Relaxed surfaces of Mg4ZnSe5 (R3m)

Miller indices refer to the conventional cell with roughly a = 4.2 Å, c = 51.2 Å. A slab's termination, or an adsorbate's site, needn't be the most stable one. Unless it was free, the lattice is the bulk crystal's, which may come from another functional.

A (11-20) slab (20 Mg, 25 Se and 5 Zn atoms), relaxed in r2SCAN:
50
Lattice="7.2082 0 0 2.4027 17.0379 0 0 0 22.6434" pbc="T T F"
Se 4.775 0.893 6.978
Se 2.358 4.362 7.005
Se 4.812 10.978 6.998
Se 2.393 14.455 6.977
Se 7.243 7.52 7.2
Mg 4.57 3.323 7.506
Mg 4.591 13.41 7.505
Mg 9.377 16.882 7.492
Mg 7.01 9.977 7.58
Zn 2.153 6.589 7.785
Mg 3.681 0.075 9.133
Mg 1.261 3.516 9.147
Mg 8.511 13.679 9.146
Se 1.26 0.938 9.214
Se 6.056 4.368 9.249
Zn 6.107 6.835 9.247
Mg 3.717 10.198 9.164
Se 8.526 11.102 9.242
Se 6.086 14.53 9.211
Se 3.711 7.613 9.322
Mg 0.068 0.067 11.322
Se 4.834 0.9 11.322
Mg 4.847 3.487 11.322
Se 2.42 4.345 11.322
Zn 2.466 6.816 11.322
Se 7.287 7.609 11.322
Mg 7.32 10.207 11.322
Se 4.891 11.067 11.322
Mg 4.9 13.659 11.322
Se 2.466 14.519 11.322
Se 3.711 7.613 13.321
Se 1.26 0.938 13.429
Se 6.056 4.368 13.394
Zn 6.107 6.835 13.396
Se 8.526 11.102 13.402
Se 6.086 14.53 13.432
Mg 3.681 0.075 13.51
Mg 1.261 3.516 13.496
Mg 3.717 10.198 13.48
Mg 8.511 13.679 13.497
Zn 2.153 6.589 14.859
Mg 4.57 3.323 15.138
Mg 7.01 9.977 15.063
Mg 4.591 13.41 15.138
Mg 9.377 16.882 15.151
Se 7.243 7.52 15.443
Se 2.358 4.362 15.639
Se 4.812 10.978 15.646
Se 4.775 0.893 15.665
Se 2.393 14.455 15.666

A (0 1 -1 20) slab (20 Mg, 25 Se and 5 Zn atoms), relaxed in r2SCAN with the first 10 atoms held:
50
Lattice="4.1617 0 0 0 29.4552 0 0 0 22.8182" pbc="T T F"
Mg 2.081 2.916 11.349
Se 0 27.94 11.329
Se 0 4.408 11.375
Mg 2.081 8.836 11.389
Se 0 10.33 11.419
Mg 2.081 14.758 11.432
Zn 2.081 26.521 11.406
Se 0 16.251 11.462
Mg 2.081 20.68 11.477
Se 0 22.161 11.489
Se 0 10.457 7.07
Se 0 16.385 7.101
Se 0 22.286 7.139
Se 0 28.208 7.119
Se 0 4.211 7.18
Mg 2.081 9.213 7.589
Mg 2.081 15.135 7.611
Mg 2.081 21.043 7.656
Mg 2.081 26.998 7.727
Zn 2.081 3.145 7.791
Mg 0 5.802 9.196
Mg 0 11.781 9.249
Zn 0 29.37 9.243
Se 2.081 1.306 9.349
Se 2.081 7.325 9.265
Se 2.081 13.284 9.327
Mg 0 17.693 9.288
Mg 0 23.61 9.318
Se 2.081 19.197 9.381
Se 2.081 25.106 9.393
Se 2.081 25.013 13.371
Se 2.081 1.432 13.454
Se 2.081 7.331 13.472
Se 2.081 13.246 13.515
Zn 0 23.627 13.475
Mg 0 29.388 13.511
Mg 0 5.826 13.564
Mg 0 11.748 13.613
Se 2.081 19.246 13.606
Mg 0 17.718 13.669
Zn 2.081 21.218 14.993
Mg 2.081 26.824 15.14
Mg 2.081 3.251 15.2
Mg 2.081 9.151 15.224
Mg 2.081 15.082 15.25
Se 0 22.325 15.549
Se 0 4.495 15.734
Se 0 28.051 15.683
Se 0 10.389 15.765
Se 0 16.317 15.788

A (11-23) slab (20 Mg, 25 Se and 5 Zn atoms), relaxed in r2SCAN with the first 18 atoms held:
50
Lattice="7.2082 0 0 -1.2014 17.1645 0 0 0 24.3499" pbc="T T F"
Mg 6.007 16.16 10.469
Se 3.604 17.041 10.576
Mg 4.805 2.432 10.888
Se 2.403 3.292 10.993
Zn 2.403 5.728 11.291
Se 0 6.48 11.383
Mg 0 9.041 11.696
Se 4.805 9.919 11.803
Mg 4.805 12.472 12.115
Se 2.403 13.354 12.222
Mg 2.403 15.907 12.534
Se 0 16.789 12.642
Mg 1.201 2.18 12.954
Se 6.007 3.039 13.059
Zn 6.007 5.476 13.356
Se 3.604 6.228 13.448
Mg 3.604 8.789 13.761
Se 1.201 9.666 13.868
Se -0.112 6.888 7.211
Se 4.628 10.374 7.462
Mg -0.408 9.32 7.934
Se 2.293 13.796 7.906
Zn 1.909 6.816 8.195
Mg 4.505 12.749 8.288
Se 1.081 0.002 8.363
Se 5.88 3.408 8.751
Mg 2.105 16.137 8.763
Mg 0.869 2.316 9.216
Zn 6.22 5.682 9.269
Se 3.765 6.788 9.492
Mg 3.64 9.41 9.601
Se 1.186 10.152 9.687
Mg 1.231 12.769 9.987
Se 6.007 13.579 10.124
Mg 1.227 12.249 14.298
Se 6.023 13.125 14.269
Mg 6.028 15.703 14.738
Se 3.626 16.594 14.658
Zn 1.978 5.072 14.863
Se 2.381 2.751 15.153
Mg 4.895 2.023 15.276
Mg -0.318 8.413 15.433
Se -0.12 5.935 15.485
Mg 4.532 11.832 15.858
Se 4.676 9.346 16.009
Mg 2.193 15.316 16.3
Se 2.348 12.811 16.494
Mg 0.761 1.525 16.839
Se -0.029 16.198 16.919
Se 5.859 2.488 17.448

A (0 1 -1 11) slab (32 Mg, 40 Se and 8 Zn atoms), relaxed in r2SCAN with the first 28 atoms held:
80
Lattice="8.3234 0 0 2.0808 21.5622 0 0 0 25.7115" pbc="T T F"
Mg 4.162 14.939 11.082
Mg 8.323 14.939 11.082
Se 4.162 7.226 11.181
Se 8.323 7.226 11.181
Mg 2.081 5.791 11.589
Mg 6.243 5.791 11.589
Se 4.162 19.832 11.836
Se 8.323 19.832 11.836
Mg 2.081 18.411 12.255
Mg 6.243 18.411 12.255
Se 2.081 10.697 12.353
Se 6.243 10.697 12.353
Mg 4.162 9.259 12.758
Mg 8.323 9.259 12.758
Se 4.162 1.544 12.856
Se 8.323 1.544 12.856
Zn 2.081 0.209 13.34
Zn 6.243 0.209 13.34
Se 4.162 14.168 13.525
Se 8.323 14.168 13.525
Mg 2.081 12.73 13.93
Mg 6.243 12.73 13.93
Se 2.081 5.017 14.029
Se 6.243 5.017 14.029
Mg 4.162 3.582 14.437
Mg 8.323 3.582 14.437
Se 2.081 17.623 14.684
Se 6.243 17.623 14.684
Se 8.32 5.874 7.074
Se 4.152 18.6 7.681
Se 8.331 18.602 7.679
Se 2.046 9.547 8.193
Se 6.278 9.55 8.194
Zn 1.397 4.636 8.387
Zn 6.92 4.637 8.388
Mg 2.079 17.572 8.524
Mg 6.243 17.607 8.531
Se 4.16 0.436 8.699
Se 8.322 0.534 8.73
Mg 8.323 8.297 8.791
Mg 4.162 8.732 9.072
Mg 4.139 20.629 9.234
Mg 8.344 20.63 9.233
Se 8.325 13.085 9.43
Se 4.161 12.991 9.514
Mg 2.038 11.664 9.689
Mg 6.286 11.667 9.688
Se 2.126 3.586 10.251
Se 6.194 3.586 10.252
Zn 4.16 1.935 10.435
Zn 8.322 2.038 10.489
Se 2.082 16.383 10.768
Se 6.241 16.386 10.763
Mg 4.187 16.214 15.144
Mg 8.298 16.216 15.144
Se 4.162 8.333 15.221
Se 8.323 8.362 15.202
Zn 2.08 19.823 15.449
Se 4.138 20.932 15.58
Se 8.346 20.932 15.58
Mg 2.06 6.94 15.752
Mg 6.263 6.939 15.752
Mg 4.163 10.563 16.246
Mg 8.321 10.574 16.259
Zn 6.242 19.74 16.27
Se 2.084 11.92 16.515
Se 6.239 11.927 16.517
Se 4.162 2.902 16.894
Se 8.324 2.443 17.101
Mg 2.395 1.098 17.411
Mg 5.929 1.098 17.412
Mg 2.083 14.304 17.449
Mg 6.24 14.315 17.451
Se 4.158 15.584 17.653
Se 8.327 15.577 17.651
Mg 8.323 4.799 18.001
Mg 4.162 5.122 18.027
Se 1.998 6.308 18.213
Se 6.326 6.308 18.213
Se 6.243 21.011 18.459
